Relaxed structures from a DFT study of BuPO3H2 adsorbed on hydroxylated α-Al2O3(0001), with 15.3 bridging OH per nm²

They can include metastable forms and reference structures, such as a clean host or a free molecule. Learned potentials proposed many of the starting structures, and made any amorphous part.

A slab (Al49C4H32O87P), relaxed in r2SCAN+rVV10 with the first 35 atoms held:
173
Lattice="12.5758 0 0 -6.2879 10.891 0 0 0 31" pbc="T T F"
Al 0.001 0 5
Al 8.085 1.556 5
Al 3.594 3.112 5
Al -0.897 4.668 5
Al 7.187 6.224 5
Al 2.696 7.78 5
Al -1.796 9.335 5
O 11.002 0.59 5.137
O 1.299 1.069 5.137
O 3.871 1.453 5.137
O 6.511 2.146 5.137
O 9.383 2.625 5.137
O -0.621 3.009 5.137
O 2.019 3.702 5.137
O 4.892 4.181 5.137
O 7.464 4.565 5.137
O -2.472 5.258 5.137
O 0.401 5.737 5.137
O 2.972 6.121 5.137
O 5.612 6.814 5.137
O -4.091 7.293 5.137
O -1.519 7.677 5.137
O 1.121 8.369 5.137
O 3.994 8.848 5.137
O 6.565 9.233 5.137
O -3.37 9.925 5.137
O -0.498 10.404 5.137
O 2.074 10.789 5.137
Al 5.391 1.038 6.002
Al 0.899 2.594 6.002
Al 8.984 4.149 6.002
Al 4.492 5.705 6.002
Al 0.001 7.261 6.002
Al -4.49 8.817 6.002
Al 3.594 10.373 6.002
Al 2.694 0.52 6.279
Al 10.779 2.075 6.282
Al 6.29 3.631 6.282
Al 1.798 5.188 6.281
Al -2.694 6.741 6.281
Al 5.39 8.298 6.282
Al 0.901 9.854 6.28
O 4.274 0.066 7.277
O 6.788 0.558 7.278
O 9.597 0.932 7.281
O -0.217 1.622 7.279
O 2.298 2.116 7.278
O 5.105 2.488 7.277
O 7.87 3.177 7.281
O 10.382 3.671 7.279
O 0.614 4.045 7.279
O 3.377 4.734 7.279
O 5.892 5.227 7.279
O 8.701 5.602 7.279
O -1.114 6.288 7.28
O 1.4 6.782 7.279
O 4.209 7.156 7.279
O 6.972 7.846 7.283
O -3.092 8.341 7.28
O -0.282 8.711 7.276
O 2.479 9.4 7.281
O 4.993 9.893 7.278
O -4.773 10.269 7.283
Al 3.595 3.114 8.15
Al -1.79 9.336 8.133
Al 8.087 1.554 8.159
Al -0.899 4.667 8.154
Al 7.189 6.222 8.153
Al 2.698 7.779 8.155
Al 6.283 10.89 8.151
Al 5.396 1.038 8.603
Al 0.892 2.604 8.607
Al 8.981 4.144 8.614
Al 4.491 5.707 8.614
Al 0.006 7.256 8.611
Al -4.492 8.817 8.614
Al 3.586 10.373 8.619
O 8.353 0.118 9.469
O 11.188 0.474 9.471
O 1.106 0.969 9.456
O 3.87 1.668 9.461
O 6.696 2.037 9.458
O 9.197 2.516 9.47
O -0.624 3.232 9.466
O 2.206 3.589 9.467
O 4.706 4.072 9.462
O 7.466 4.79 9.464
O -2.29 5.142 9.472
O 0.215 5.627 9.466
O 2.973 6.343 9.465
O 5.799 6.704 9.468
O 8.302 7.19 9.471
O -1.526 7.886 9.453
O 1.303 8.255 9.468
O 3.813 8.742 9.465
O 6.572 9.459 9.471
O -3.18 9.82 9.481
O -0.692 10.291 9.458
Al 2.67 0.539 10.342
Al 10.778 2.07 10.395
Al 6.296 3.627 10.386
Al 1.801 5.186 10.394
Al -2.699 6.729 10.395
Al 5.393 8.298 10.395
Al 0.902 9.844 10.42
Al 12.563 0.018 10.729
Al 8.059 1.562 10.738
Al 3.58 3.138 10.725
Al -0.918 4.686 10.727
Al 7.161 6.241 10.726
Al 2.676 7.803 10.726
Al -1.788 9.297 10.679
H 4.979 0.607 11.506
O 4.179 0.026 11.584
O 6.893 0.453 11.569
O 9.607 1.092 11.564
O -0.416 1.542 11.626
O 2.463 1.991 11.591
H 0.328 2.168 11.643
O 5.121 2.648 11.552
O 7.662 3.092 11.63
O -2.046 3.555 11.61
O 0.623 4.208 11.573
O 3.173 4.65 11.633
O 6.032 5.106 11.595
O 8.703 5.777 11.579
O -1.322 6.212 11.626
O 1.545 6.666 11.599
O 4.217 7.326 11.573
O 6.767 7.762 11.632
O -2.932 8.245 11.62
O -0.283 8.89 11.584
O 2.274 9.318 11.62
O 5.162 9.779 11.621
O -4.729 10.462 11.575
H 8.421 3.699 11.655
H 3.923 5.269 11.66
H -0.574 6.834 11.661
H 7.525 8.37 11.663
H 3.004 9.955 11.666
H -1.672 3.27 12.447
H 6.388 4.837 12.445
H -2.53 7.961 12.447
H 6.949 0.209 12.504
H 9.767 1.284 12.488
H 2.712 1.794 12.499
H 5.29 2.859 12.471
H 0.788 4.471 12.478
H 8.854 6.045 12.485
H 1.899 6.418 12.455
H 4.367 7.6 12.478
H -0.187 9.21 12.498
H 5.547 9.493 12.453
H -4.614 10.723 12.493
H 3.906 0.095 12.666
O 3.637 0.331 13.906
O -0.259 10.274 14.042
H 6.463 2.21 14.175
H 7.593 4.464 14.164
H 4.895 2.981 14.451
H 6.063 5.305 14.484
P -1.449 10.821 14.763
C 5.767 2.543 14.956
C 6.913 4.802 14.953
H 7.44 5.546 15.552
C 5.305 1.343 15.782
C 6.451 3.618 15.794
O -2.01 9.732 15.812
H -1.325 9.084 16.005
H 7.311 3.172 16.305
H 6.115 1.002 16.436
H 4.461 1.609 16.424
H 5.769 3.96 16.579

The free adsorbate (C4H11O3P), relaxed in r2SCAN+rVV10:
19
C4H11O3P
C 1.276 -1.424 2.335
C 0.272 -0.414 1.799
C 0.274 -0.347 0.276
C -0.73 0.672 -0.262
P -0.794 0.709 -2.048
O -1.129 -0.534 -2.755
O -1.816 1.907 -2.341
O 0.646 1.302 -2.422
H 1.058 -2.427 1.962
H 2.291 -1.169 2.024
H 1.261 -1.463 3.425
H 0.491 0.58 2.204
H -0.735 -0.67 2.145
H 1.277 -0.088 -0.077
H 0.043 -1.333 -0.137
H -1.743 0.439 0.079
H -0.498 1.683 0.089
H -2.414 1.666 -3.057
H 0.972 0.91 -3.24
